Relaxed structures: Si0.65625Ge0.21875Sn0.125/Ge on Ge(001)

Each layer is strained to the substrate's lattice, and an alloy is one quasirandom cell.

A superlattice of the two layers (Ge57Si33Sn6), relaxed in r2SCAN:
96
Lattice="7.9903 0 0 0 7.9903 0 0 0 33.7041" pbc="T T T"
Si 7.989 4 0.748
Sn 3.994 0.006 0.812
Ge 3.994 3.99 0.808
Sn 7.989 7.988 0.812
Si 1.936 3.993 2.134
Si 6.051 3.997 2.135
Si 1.995 0.004 2.375
Si 5.992 7.989 2.376
Si 1.992 5.932 3.546
Si 1.958 2.06 3.563
Si 6.028 2.059 3.553
Si 5.996 5.932 3.558
Si 3.998 2.153 4.781
Si 3.988 5.839 4.827
Si 7.982 2.027 4.954
Ge 0.006 5.967 4.958
Sn 3.992 0.025 6.193
Si 3.992 3.968 6.248
Si 7.989 0.029 6.299
Si 7.989 3.969 6.324
Si 2.019 3.952 7.594
Si 5.967 4 7.591
Ge 1.912 0.056 7.742
Ge 6.073 7.987 7.739
Ge 2.084 5.916 8.98
Si 5.902 5.913 8.974
Si 2.005 2.089 9.067
Ge 5.984 2.085 9.069
Si 3.967 2.099 10.396
Si 4.021 5.887 10.381
Ge 0.031 2.156 10.471
Sn 7.961 5.85 10.467
Ge 3.997 3.988 11.876
Sn 3.997 7.989 11.859
Sn 0.004 0.091 12.012
Si 0.004 3.909 12.074
Si 2.017 3.975 13.33
Si 5.979 3.962 13.329
Si 2.044 0.007 13.497
Si 5.953 0.02 13.495
Si 2.034 2.026 14.739
Si 5.96 2.027 14.748
Si 2.035 5.953 14.694
Si 5.96 5.954 14.682
Si 0.004 2.018 16.022
Ge 0 5.963 16.017
Si 4 5.959 16.035
Si 3.995 2.024 16.08
Ge 0.002 0.023 17.39
Ge 0.002 3.963 17.437
Ge 3.997 4.001 17.443
Ge 3.997 7.978 17.387
Ge 2 7.987 18.817
Ge 5.994 7.989 18.817
Ge 1.998 3.993 18.851
Ge 5.997 3.991 18.851
Ge 2.004 1.988 20.249
Ge 1.992 5.997 20.248
Ge 6.001 5.997 20.247
Ge 5.99 1.988 20.251
Ge 0.002 1.992 21.662
Ge 3.996 1.992 21.67
Ge 0.001 5.996 21.67
Ge 3.997 5.994 21.659
Ge 0.001 0.001 23.084
Ge 0.001 3.992 23.083
Ge 3.996 3.996 23.082
Ge 3.996 7.986 23.081
Ge 1.999 -0.001 24.494
Ge 5.993 -0.001 24.494
Ge 1.999 3.995 24.505
Ge 5.993 3.995 24.505
Ge 1.999 1.989 25.916
Ge 5.992 1.989 25.916
Ge 1.998 6.001 25.917
Ge 5.993 6.001 25.917
Ge 0 1.985 27.332
Ge 3.995 1.986 27.335
Ge 0 6.005 27.332
Ge 3.995 6.006 27.334
Ge 0 3.996 28.721
Ge 3.995 3.997 28.724
Ge 0 0 28.777
Ge 3.995 0.001 28.78
Ge 1.996 3.996 30.127
Ge 5.993 3.996 30.126
Ge 1.996 0 30.208
Ge 5.994 0 30.207
Ge 1.994 2.037 31.585
Ge 5.994 2.037 31.583
Ge 1.997 5.954 31.584
Ge 5.991 5.954 31.585
Ge 3.995 2.09 32.99
Ge 7.988 2.104 33.002
Ge 0 5.889 32.996
Ge 3.993 5.901 32.999
